Relaxed structures: amorphous Zn0.6B0.4O1.2 on GaN

The learned potential PET-MAD made the insulator by melting and quenching. DFT then relaxed each cell, the stacks only partly.

A periodic stack with two interfaces, and hydrogen caps where the channel is cut (B26Ga120H18N120O87Zn39), relaxed in r2SCAN:
410
Lattice="9.5674 5.5237 0 -9.5674 5.5237 0 0 0 48.4083" pbc="T T T"
Ga -1.565 2.734 0.035
Ga -0.027 5.482 0.016
Ga 3.197 5.497 0.004
Ga 6.375 5.539 0.04
Ga -0.01 10.974 0.015
Ga -6.385 5.563 0.057
Ga 1.644 2.719 0.15
N 0.021 1.789 0.649
N -3.193 1.861 0.647
N -4.805 4.609 0.622
N -1.621 4.58 0.64
N 1.588 4.581 0.642
N 4.789 4.6 0.649
N -3.179 7.336 0.638
N 0.016 7.335 0.631
N 3.182 7.343 0.629
N -1.614 10.087 0.645
N 1.607 10.113 0.65
N -6.324 7.37 0.721
Ga -3.193 1.846 2.594
Ga -0.002 1.831 2.605
Ga -4.783 4.606 2.582
Ga -1.603 4.604 2.589
Ga 1.594 4.608 2.601
Ga 4.784 4.6 2.589
Ga -6.361 7.365 2.634
Ga -3.189 7.362 2.579
Ga 0.002 7.364 2.583
Ga 3.187 7.363 2.581
Ga -1.599 10.118 2.593
Ga 1.596 10.124 2.596
N 0 0 3.237
N -4.784 2.762 3.237
N -1.595 2.762 3.237
N 1.595 2.762 3.237
N 4.784 2.762 3.237
N -6.378 5.524 3.237
N -3.189 5.524 3.237
N 0 5.524 3.237
N 3.189 5.524 3.237
N 6.378 5.524 3.237
N -1.595 8.286 3.237
N 1.595 8.286 3.237
Ga 0 0 5.194
Ga -4.784 2.762 5.194
Ga -1.595 2.762 5.194
Ga 1.595 2.762 5.194
Ga 4.784 2.762 5.194
Ga -6.378 5.524 5.194
Ga -3.189 5.524 5.194
Ga 0 5.524 5.194
Ga 3.189 5.524 5.194
Ga 6.378 5.524 5.194
Ga -1.595 8.286 5.194
Ga 1.595 8.286 5.194
N -3.189 1.841 5.834
N 0 1.841 5.834
N 3.189 1.841 5.834
N -7.973 4.603 5.834
N -4.784 4.603 5.834
N -1.595 4.603 5.834
N 1.595 4.603 5.834
N 4.784 4.603 5.834
N 7.973 4.603 5.834
N -3.189 7.365 5.834
N 0 7.365 5.834
N 3.189 7.365 5.834
Ga -3.189 1.841 7.791
Ga 0 1.841 7.791
Ga 3.189 1.841 7.791
Ga -7.973 4.603 7.791
Ga -4.784 4.603 7.791
Ga -1.595 4.603 7.791
Ga 1.595 4.603 7.791
Ga 4.784 4.603 7.791
Ga 7.973 4.603 7.791
Ga -3.189 7.365 7.791
Ga 0 7.365 7.791
Ga 3.189 7.365 7.791
N 0 0 8.432
N -4.784 2.762 8.432
N -1.595 2.762 8.432
N 1.595 2.762 8.432
N 4.784 2.762 8.432
N -6.378 5.524 8.432
N -3.189 5.524 8.432
N 0 5.524 8.432
N 3.189 5.524 8.432
N 6.378 5.524 8.432
N -1.595 8.286 8.432
N 1.595 8.286 8.432
Ga 0 0 10.389
Ga -4.784 2.762 10.389
Ga -1.595 2.762 10.389
Ga 1.595 2.762 10.389
Ga 4.784 2.762 10.389
Ga -6.378 5.524 10.389
Ga -3.189 5.524 10.389
Ga 0 5.524 10.389
Ga 3.189 5.524 10.389
Ga 6.378 5.524 10.389
Ga -1.595 8.286 10.389
Ga 1.595 8.286 10.389
N -3.189 1.841 11.029
N 0 1.841 11.029
N 3.189 1.841 11.029
N -7.973 4.603 11.029
N -4.784 4.603 11.029
N -1.595 4.603 11.029
N 1.595 4.603 11.029
N 4.784 4.603 11.029
N 7.973 4.603 11.029
N -3.189 7.365 11.029
N 0 7.365 11.029
N 3.189 7.365 11.029
H -3.189 1.841 12.049
H 0 1.841 12.049
H 3.189 1.841 12.049
H -7.973 4.603 12.049
H -1.595 4.603 12.049
H 4.784 4.603 12.049
H -3.189 7.365 12.049
H 0 7.365 12.049
H 3.189 7.365 12.049
H -3.189 1.841 16.009
H 0 1.841 16.009
H 3.189 1.841 16.009
H -7.973 4.603 16.009
H -1.595 4.603 16.009
H 4.784 4.603 16.009
H -3.189 7.365 16.009
H 0 7.365 16.009
H 3.189 7.365 16.009
N -3.189 1.841 17.029
N 0 1.841 17.029
N 3.189 1.841 17.029
N -7.973 4.603 17.029
N -4.784 4.603 17.029
N -1.595 4.603 17.029
N 1.595 4.603 17.029
N 4.784 4.603 17.029
N 7.973 4.603 17.029
N -3.189 7.365 17.029
N 0 7.365 17.029
N 3.189 7.365 17.029
Ga 0 0 17.669
Ga -4.784 2.762 17.669
Ga -1.595 2.762 17.669
Ga 1.595 2.762 17.669
Ga 4.784 2.762 17.669
Ga -6.378 5.524 17.669
Ga -3.189 5.524 17.669
Ga 0 5.524 17.669
Ga 3.189 5.524 17.669
Ga 6.378 5.524 17.669
Ga -1.595 8.286 17.669
Ga 1.595 8.286 17.669
N 0 0 19.626
N -4.784 2.762 19.626
N -1.595 2.762 19.626
N 1.595 2.762 19.626
N 4.784 2.762 19.626
N -6.378 5.524 19.626
N -3.189 5.524 19.626
N 0 5.524 19.626
N 3.189 5.524 19.626
N 6.378 5.524 19.626
N -1.595 8.286 19.626
N 1.595 8.286 19.626
Ga -3.189 1.841 20.266
Ga 0 1.841 20.266
Ga 3.189 1.841 20.266
Ga -7.973 4.603 20.266
Ga -4.784 4.603 20.266
Ga -1.595 4.603 20.266
Ga 1.595 4.603 20.266
Ga 4.784 4.603 20.266
Ga 7.973 4.603 20.266
Ga -3.189 7.365 20.266
Ga 0 7.365 20.266
Ga 3.189 7.365 20.266
N -3.189 1.841 22.223
N 0 1.841 22.223
N 3.189 1.841 22.223
N -7.973 4.603 22.223
N -4.784 4.603 22.223
N -1.595 4.603 22.223
N 1.595 4.603 22.223
N 4.784 4.603 22.223
N 7.973 4.603 22.223
N -3.189 7.365 22.223
N 0 7.365 22.223
N 3.189 7.365 22.223
Ga 0 0 22.863
Ga -4.784 2.762 22.863
Ga -1.595 2.762 22.863
Ga 1.595 2.762 22.863
Ga 4.784 2.762 22.863
Ga -6.378 5.524 22.863
Ga -3.189 5.524 22.863
Ga 0 5.524 22.863
Ga 3.189 5.524 22.863
Ga 6.378 5.524 22.863
Ga -1.595 8.286 22.863
Ga 1.595 8.286 22.863
N 0 0 24.82
N -4.784 2.762 24.82
N -1.595 2.762 24.82
N 1.595 2.762 24.82
N 4.784 2.762 24.82
N -6.378 5.524 24.82
N -3.189 5.524 24.82
N 0 5.524 24.82
N 3.189 5.524 24.82
N 6.378 5.524 24.82
N -1.595 8.286 24.82
N 1.595 8.286 24.82
Ga 3.184 1.843 25.441
Ga -0.002 1.854 25.439
Ga 4.78 4.606 25.407
Ga -3.192 1.847 25.462
Ga -4.777 4.61 25.473
Ga -1.601 4.596 25.518
Ga 1.595 4.603 25.457
Ga 7.97 4.604 25.458
Ga -3.184 7.362 25.471
Ga 0.005 7.37 25.49
Ga 3.188 7.376 25.494
Ga 1.6 10.123 25.462
N 4.766 4.624 27.312
N -0.001 1.876 27.357
N 3.18 1.863 27.367
N -7.968 4.609 27.41
N -4.766 4.636 27.399
N 1.603 4.62 27.391
N 7.97 4.638 27.423
N -3.176 7.391 27.423
N 6.36 7.368 27.405
N -1.611 4.571 27.527
N 0.008 7.389 27.452
N 3.182 7.404 27.49
Ga 4.76 2.776 27.929
Ga 0.026 0.043 27.952
Ga 1.592 2.774 28.036
Ga 3.182 5.54 27.992
Ga 6.346 5.529 27.964
Ga -6.361 5.556 28.027
Ga -1.595 2.685 28.098
Ga -4.763 2.82 28.095
Ga 0.014 5.517 28.076
Ga -1.587 8.328 28.077
Ga 1.587 8.331 28.127
Ga -3.205 5.555 28.152
O 0.052 0.26 29.787
O 1.527 2.74 29.844
O 4.827 3.204 29.779
O 5.883 5.366 29.829
O -6.334 5.624 29.822
O -1.718 1.929 29.881
O -4.529 3.005 29.89
B 4.733 4.58 29.897
O 3.498 5.208 29.858
O 0.301 5.546 29.872
O -1.561 8.334 29.926
O -3.362 5.808 29.974
O 1.436 8.413 30.029
B -0.98 0.895 30.422
Zn -3.295 7.561 30.642
Zn 1.683 4.408 30.697
Zn -4.835 4.737 30.718
Zn -0.159 7.126 30.699
Zn -7.714 6.568 30.758
Zn 6.016 7.164 30.806
B 1.923 8.968 31.17
Zn -1.408 9.522 31.642
O 8.241 5.938 31.67
O -7.918 4.64 31.824
O 2.845 8.385 32.044
O -3.136 8.752 32.133
O 1.876 5.056 32.449
O -0.367 7.996 32.399
O -5.559 5.061 32.543
O 5.072 6.851 32.484
Zn 3.108 6.47 32.56
O 1.744 1.805 32.653
B -6.729 4.266 32.805
Zn -5.985 6.864 33.048
Zn 0.04 0.981 33.082
B 5.589 3.534 33.133
O -2.803 2.756 33.221
O 4.284 3.076 33.189
B -0.681 7.149 33.494
B 5.559 7.663 33.456
Zn 1.285 3.613 33.553
O -1.812 6.449 33.571
O -0.514 2.781 33.73
B -1.77 3.181 34.053
O -7.07 4.202 34.157
O 5.897 4.396 34.158
O -0.478 10.712 34.379
O 0.287 7.216 34.487
Zn 0.708 9.104 34.505
O 3.255 6.147 34.632
O 4.924 7.887 34.655
Zn 3.993 4.359 34.802
Zn 7.309 5.297 34.977
Zn -2.648 5.76 35.108
O -1.969 3.905 35.201
B 3.936 7.181 35.26
O -4.456 6.525 35.433
O 1.357 4.166 35.555
Zn -6.135 5.282 35.571
Zn 1.375 6.124 35.643
O -7.495 6.554 35.996
Zn 0.348 0.313 36.168
O 4.153 3.087 36.175
B -4.452 7.652 36.238
Zn -0.317 3.538 36.284
O 6.611 6.345 36.351
O 3.467 7.43 36.509
O 0.496 9.421 36.464
Zn 2.355 2.699 36.822
O -5.252 4.095 36.829
O -0.793 1.722 36.883
B -2.201 1.698 37.007
O -2.256 5.807 37.157
O -3.469 7.885 37.195
O 0.801 7.164 37.288
B 3.811 8.468 37.378
B 0.615 8.547 37.467
Zn -3.565 4.385 37.734
B -2.556 7.049 37.757
O -2.686 2.647 37.931
Zn -0.406 6.007 38.338
O -0.045 4.113 38.442
O 2.231 3.329 38.568
O 3.631 8.315 38.701
O -1.784 7.37 38.824
O 0.649 8.998 38.782
B 1.203 3.888 39.141
Zn -1.293 2.723 39.23
O -4.365 5.37 39.222
Zn 2.086 7.64 39.356
B -5.582 5.333 39.553
Zn -8.67 5.174 39.755
O -6.779 5.432 39.927
O -0.099 1.284 39.953
O 0.691 6.563 40.06
Zn -0.797 8.084 40.322
O 1.213 4.293 40.489
B 0.942 5.529 40.98
B -0.447 1.681 41.222
O -0.036 9.623 41.231
O -1.366 2.699 41.258
O -1.763 7.456 41.923
O -3.598 4.775 42.071
O 1.967 8.889 42.22
O 0.117 1.056 42.306
O 0.908 5.913 42.264
B 0.766 9.508 42.311
O 5.947 6.671 42.439
Zn -2.666 3.054 42.61
O 3.949 7.852 42.599
B -4.035 5.452 43.033
B -1.617 6.991 43.071
B 2.991 8.679 43.124
B 4.814 6.964 43.168
B -0.287 0.281 43.339
Zn 6.536 5.175 43.372
O 0.35 10.08 43.522
B 1.175 5.584 43.592
O 1.077 4.327 44.044
O -4.457 6.074 44.061
O 8.256 6.11 44.18
O -1.546 6.53 44.256
O -6.454 3.729 44.353
O 4.636 6.417 44.414
O 1.468 6.679 44.4
O -2.955 3.439 44.483
O 6.432 3.76 44.503
O 1.532 1.082 44.929
Zn -4.655 4.432 45.387
Zn 1.587 10.046 45.456
Zn 3.09 7.244 45.578
Zn -3.283 7.372 45.555
Zn -0.253 1.531 45.663
Zn -3.282 1.921 45.724
Zn -1.696 4.504 45.655
Zn 4.891 4.578 45.734
Zn 0.06 7.166 45.728
Zn 1.624 4.403 45.837
Zn -1.733 9.958 45.798
B 2.22 1.373 46.054
O 3.181 5.393 46.548
O -3.252 5.496 46.502
O -1.519 8.113 46.537
O 1.579 8.306 46.533
O -1.467 2.672 46.585
O -0.07 5.323 46.566
O 6.401 5.66 46.593
O -6.593 5.862 46.617
O -4.66 8.337 46.566
O 4.669 8.322 46.556
O -0.09 10.785 46.579
O 1.889 2.578 46.701
Ga -3.209 5.513 48.362
Ga -1.589 8.233 48.397
Ga -4.759 8.278 48.381
Ga 1.6 8.281 48.386
Ga 4.759 8.291 48.403

A periodic stack with two interfaces, and hydrogen caps where the channel is cut (B26Ga120H18N120O87Zn39), relaxed in r2SCAN:
410
Lattice="9.5674 5.5237 0 -9.5674 5.5237 0 0 0 47.3683" pbc="T T T"
Ga -0.005 0.101 0.039
Ga -1.593 2.741 0.02
Ga -6.321 5.607 0.05
Ga -4.755 8.292 0.022
Ga 1.569 8.34 0.025
Ga 1.573 2.814 0.056
Ga -1.512 8.32 0.125
N -1.623 4.611 0.573
N 4.775 4.609 0.625
N -7.954 4.686 0.609
N 7.983 4.657 0.649
N 3.179 7.425 0.6
N 6.337 7.367 0.596
N -0.007 1.904 0.73
N 3.201 1.903 0.672
N -4.769 4.645 0.675
N 1.593 4.66 0.651
N -3.13 7.397 0.657
N 0.042 7.358 0.689
Ga -0.001 1.852 2.632
Ga 3.19 1.852 2.607
Ga -7.97 4.618 2.584
Ga -4.78 4.604 2.603
Ga -1.599 4.605 2.562
Ga 1.595 4.613 2.587
Ga 4.782 4.603 2.579
Ga 7.971 4.618 2.598
Ga -3.184 7.365 2.603
Ga 0.011 7.357 2.617
Ga 3.19 7.373 2.569
Ga 6.369 7.363 2.567
N 0 0 3.237
N -4.784 2.762 3.237
N -1.595 2.762 3.237
N 1.595 2.762 3.237
N 4.784 2.762 3.237
N -6.378 5.524 3.237
N -3.189 5.524 3.237
N 0 5.524 3.237
N 3.189 5.524 3.237
N 6.378 5.524 3.237
N -1.595 8.286 3.237
N 1.595 8.286 3.237
Ga 0 0 5.194
Ga -4.784 2.762 5.194
Ga -1.595 2.762 5.194
Ga 1.595 2.762 5.194
Ga 4.784 2.762 5.194
Ga -6.378 5.524 5.194
Ga -3.189 5.524 5.194
Ga 0 5.524 5.194
Ga 3.189 5.524 5.194
Ga 6.378 5.524 5.194
Ga -1.595 8.286 5.194
Ga 1.595 8.286 5.194
N -3.189 1.841 5.835
N 0 1.841 5.835
N 3.189 1.841 5.835
N -7.973 4.603 5.835
N -4.784 4.603 5.835
N -1.595 4.603 5.835
N 1.595 4.603 5.835
N 4.784 4.603 5.835
N 7.973 4.603 5.835
N -3.189 7.365 5.835
N 0 7.365 5.835
N 3.189 7.365 5.835
Ga -3.189 1.841 7.792
Ga 0 1.841 7.792
Ga 3.189 1.841 7.792
Ga -7.973 4.603 7.792
Ga -4.784 4.603 7.792
Ga -1.595 4.603 7.792
Ga 1.595 4.603 7.792
Ga 4.784 4.603 7.792
Ga 7.973 4.603 7.792
Ga -3.189 7.365 7.792
Ga 0 7.365 7.792
Ga 3.189 7.365 7.792
N 0 0 8.432
N -4.784 2.762 8.432
N -1.595 2.762 8.432
N 1.595 2.762 8.432
N 4.784 2.762 8.432
N -6.378 5.524 8.432
N -3.189 5.524 8.432
N 0 5.524 8.432
N 3.189 5.524 8.432
N 6.378 5.524 8.432
N -1.595 8.286 8.432
N 1.595 8.286 8.432
Ga 0 0 10.389
Ga -4.784 2.762 10.389
Ga -1.595 2.762 10.389
Ga 1.595 2.762 10.389
Ga 4.784 2.762 10.389
Ga -6.378 5.524 10.389
Ga -3.189 5.524 10.389
Ga 0 5.524 10.389
Ga 3.189 5.524 10.389
Ga 6.378 5.524 10.389
Ga -1.595 8.286 10.389
Ga 1.595 8.286 10.389
N -3.189 1.841 11.029
N 0 1.841 11.029
N 3.189 1.841 11.029
N -7.973 4.603 11.029
N -4.784 4.603 11.029
N -1.595 4.603 11.029
N 1.595 4.603 11.029
N 4.784 4.603 11.029
N 7.973 4.603 11.029
N -3.189 7.365 11.029
N 0 7.365 11.029
N 3.189 7.365 11.029
H -3.189 1.841 12.049
H 0 1.841 12.049
H 3.189 1.841 12.049
H -7.973 4.603 12.049
H -1.595 4.603 12.049
H 4.784 4.603 12.049
H -3.189 7.365 12.049
H 0 7.365 12.049
H 3.189 7.365 12.049
H -3.189 1.841 16.009
H 0 1.841 16.009
H 3.189 1.841 16.009
H -7.973 4.603 16.009
H -1.595 4.603 16.009
H 4.784 4.603 16.009
H -3.189 7.365 16.009
H 0 7.365 16.009
H 3.189 7.365 16.009
N -3.189 1.841 17.029
N 0 1.841 17.029
N 3.189 1.841 17.029
N -7.973 4.603 17.029
N -4.784 4.603 17.029
N -1.595 4.603 17.029
N 1.595 4.603 17.029
N 4.784 4.603 17.029
N 7.973 4.603 17.029
N -3.189 7.365 17.029
N 0 7.365 17.029
N 3.189 7.365 17.029
Ga 0 0 17.669
Ga -4.784 2.762 17.669
Ga -1.595 2.762 17.669
Ga 1.595 2.762 17.669
Ga 4.784 2.762 17.669
Ga -6.378 5.524 17.669
Ga -3.189 5.524 17.669
Ga 0 5.524 17.669
Ga 3.189 5.524 17.669
Ga 6.378 5.524 17.669
Ga -1.595 8.286 17.669
Ga 1.595 8.286 17.669
N 0 0 19.626
N -4.784 2.762 19.626
N -1.595 2.762 19.626
N 1.595 2.762 19.626
N 4.784 2.762 19.626
N -6.378 5.524 19.626
N -3.189 5.524 19.626
N 0 5.524 19.626
N 3.189 5.524 19.626
N 6.378 5.524 19.626
N -1.595 8.286 19.626
N 1.595 8.286 19.626
Ga -3.189 1.841 20.266
Ga 0 1.841 20.266
Ga 3.189 1.841 20.266
Ga -7.973 4.603 20.266
Ga -4.784 4.603 20.266
Ga -1.595 4.603 20.266
Ga 1.595 4.603 20.266
Ga 4.784 4.603 20.266
Ga 7.973 4.603 20.266
Ga -3.189 7.365 20.266
Ga 0 7.365 20.266
Ga 3.189 7.365 20.266
N -3.189 1.841 22.223
N 0 1.841 22.223
N 3.189 1.841 22.223
N -7.973 4.603 22.223
N -4.784 4.603 22.223
N -1.595 4.603 22.223
N 1.595 4.603 22.223
N 4.784 4.603 22.223
N 7.973 4.603 22.223
N -3.189 7.365 22.223
N 0 7.365 22.223
N 3.189 7.365 22.223
Ga 0 0 22.863
Ga -4.784 2.762 22.863
Ga -1.595 2.762 22.863
Ga 1.595 2.762 22.863
Ga 4.784 2.762 22.863
Ga -6.378 5.524 22.863
Ga -3.189 5.524 22.863
Ga 0 5.524 22.863
Ga 3.189 5.524 22.863
Ga 6.378 5.524 22.863
Ga -1.595 8.286 22.863
Ga 1.595 8.286 22.863
N 0 0 24.82
N -4.784 2.762 24.82
N -1.595 2.762 24.82
N 1.595 2.762 24.82
N 4.784 2.762 24.82
N -6.378 5.524 24.82
N -3.189 5.524 24.82
N 0 5.524 24.82
N 3.189 5.524 24.82
N 6.378 5.524 24.82
N -1.595 8.286 24.82
N 1.595 8.286 24.82
Ga 3.197 1.846 25.449
Ga 1.596 4.599 25.432
Ga 0 7.359 25.45
Ga 1.587 10.123 25.45
Ga -0.008 1.84 25.458
Ga -4.783 4.596 25.477
Ga -1.599 4.602 25.493
Ga 4.795 4.603 25.468
Ga -3.192 7.356 25.472
Ga 3.191 7.361 25.464
Ga 6.374 7.361 25.49
Ga -1.595 10.124 25.479
N -0.017 1.817 27.4
N 1.609 4.549 27.351
N 4.829 4.582 27.405
N -3.203 7.312 27.417
N 0.009 7.318 27.372
N 3.187 7.328 27.397
N 6.353 7.349 27.442
N -6.358 7.352 27.404
N -1.58 10.089 27.443
N 1.575 10.11 27.403
N -4.813 4.572 27.463
N -1.616 4.588 27.465
Ga 1.594 2.746 27.97
Ga -6.409 5.507 27.969
Ga 0.043 5.483 28.021
Ga 3.207 5.47 28.005
Ga -1.572 8.214 28.038
Ga 1.587 8.244 28.016
Ga -0.022 11.029 28.034
Ga -1.619 2.725 28.108
Ga -3.211 5.494 28.106
Ga 6.396 5.515 28.123
Ga 4.749 8.235 28.098
Ga -4.758 8.286 28.05
O 1.558 2.342 29.841
O 3.155 5.337 29.792
O 0.299 5.37 29.823
O -1.658 8.046 29.838
O 1.525 8.208 29.823
O -1.631 2.68 29.922
O 6.619 5.459 29.937
O -6.803 5.778 29.913
O 4.591 8.135 29.938
O -4.705 8.297 29.925
B 1.553 0.992 29.974
O -3.616 5.391 29.992
O -9.172 5.729 29.957
Zn -0.191 3.67 30.733
Zn 1.986 6.58 30.743
Zn -3.015 9.163 30.665
Zn -5.056 6.591 30.756
Zn -0.848 6.64 30.802
Zn 3.619 4.065 31.035
B -2.948 4.704 31.049
Zn 1.953 9.546 31.036
B -4.903 3.267 31.117
Zn 6.684 7.074 31.072
O -3.63 3.616 31.61
O -1.815 5.125 31.585
Zn 8.849 5.293 31.65
O -5.949 3.574 31.923
O 0.444 6.986 32.255
O -2.02 9.44 32.309
O 2.914 5.817 32.365
O 0.588 3.516 32.458
O 0.939 10.21 32.542
O -1.626 1.171 32.639
O 4.078 3.225 32.626
O 5.289 6.162 32.556
O -5.504 6.363 32.592
Zn 1.061 5.254 32.998
B 4.074 5.883 33.08
Zn -1.005 8.054 33.098
B -5.66 7.576 33.241
Zn -0.827 2.681 33.39
Zn -5.7 4.668 33.553
Zn 6.704 5.3 33.579
B 1.092 9.876 33.865
O -3.051 5.211 34.135
B -1.712 5.368 34.416
O 4.039 5.523 34.451
O -1.108 6.559 34.45
O 0.15 9.062 34.507
O -7.407 4.786 34.582
O -5.959 7.485 34.599
O -1.028 4.156 34.764
O 1.672 5.487 34.908
O -4.771 3.933 35.116
B 2.922 5.017 35.051
Zn 0.721 7.184 35.06
O 6.93 4.426 35.233
B -3.654 4.707 35.277
B 3.848 2.705 35.705
O -1.372 2.151 35.942
O 3.146 3.929 35.946
B -0.984 3.437 36.037
Zn -0.969 9.897 36.107
Zn -7.387 4.457 36.485
O -3.126 5.013 36.487
O 2.507 7.901 36.542
O -4.822 7.856 36.641
Zn 5.785 4.092 36.711
Zn -5.163 3.049 36.827
O 0.283 7.18 36.974
O -0.522 4.111 37.118
B 1.647 7.127 37.315
Zn -1.235 5.932 37.355
O 0.472 10.043 37.403
Zn -4.408 6.128 37.522
Zn -2.126 1.409 37.557
O -5.885 4.839 37.695
O 7.386 4.914 37.757
Zn 2.8 4.447 38.023
O 5.535 7.531 37.973
O 4.705 4.616 38.264
O 2.068 6.231 38.265
O -2.82 6.607 38.57
B 0.352 9.331 38.585
O -0.911 1.702 38.999
Zn 0.023 3.497 38.951
B -2.017 9.792 38.97
O 1.911 3.246 39.148
O 1.414 8.669 39.136
B 5.447 4.987 39.339
B 5.057 7.372 39.262
O -0.84 9.175 39.269
Zn -6.512 4.156 39.396
O -0.823 5.717 39.414
B -2.162 6.038 39.625
Zn 0.863 6.731 39.732
O 6.475 4.174 39.794
O 4.453 8.383 39.947
O 5.255 6.198 39.951
B -1.119 1.803 40.353
Zn 2.772 3.285 40.816
O -2.772 5.677 40.809
O -0.79 3.069 40.85
O 7.944 6.313 41.114
O -6.232 4.968 41.208
Zn -4.52 5.992 41.4
O 0.984 10.156 41.521
O 2.425 4.96 41.584
O 0.758 6.652 41.642
O -5.393 7.711 41.57
Zn -5.166 3.047 41.862
Zn -1.761 4.352 41.865
B -7.404 5.088 42.016
B 1.412 5.555 42.186
Zn 1.238 8.323 42.419
Zn -2.614 1.683 42.498
O -3.447 3.448 42.636
Zn -0.773 10.575 42.555
B -5.554 7.603 42.938
O 3.062 8.161 43.157
O -7.273 5.463 43.321
O 6.873 4.346 43.36
O 3.01 2.717 43.541
O 0.994 5.158 43.479
O -0.994 1.259 43.605
O 5.603 6.335 43.609
O -4.691 6.664 43.563
O -0.104 8.918 43.638
O -1.371 4.834 43.689
B 6.254 5.278 44.161
B -0.21 5.214 44.259
Zn -3.053 3.905 44.54
Zn 4.005 6.98 44.462
Zn 1.882 1.325 44.593
Zn -6.522 4.066 44.594
Zn 2.402 4.203 44.593
Zn -2.852 8.526 44.712
B -0.922 1.415 44.943
B 0.024 8.672 44.952
B -4.683 6.477 45.062
O -4.912 3.069 45.472
O 6.318 5.05 45.533
O -3.557 5.622 45.482
O -0.04 5.61 45.531
O 3.225 5.618 45.524
O -0.081 0.516 45.605
O -1.683 2.426 45.55
O 1.443 2.861 45.625
O -6.01 5.875 45.552
O -4.481 7.847 45.586
O 1.284 8.696 45.563
O -1.149 8.369 45.655
Ga -4.798 2.834 47.315
Ga -0.001 5.534 47.337
Ga 6.357 5.519 47.321
Ga -3.206 5.573 47.339
Ga 3.184 5.565 47.347
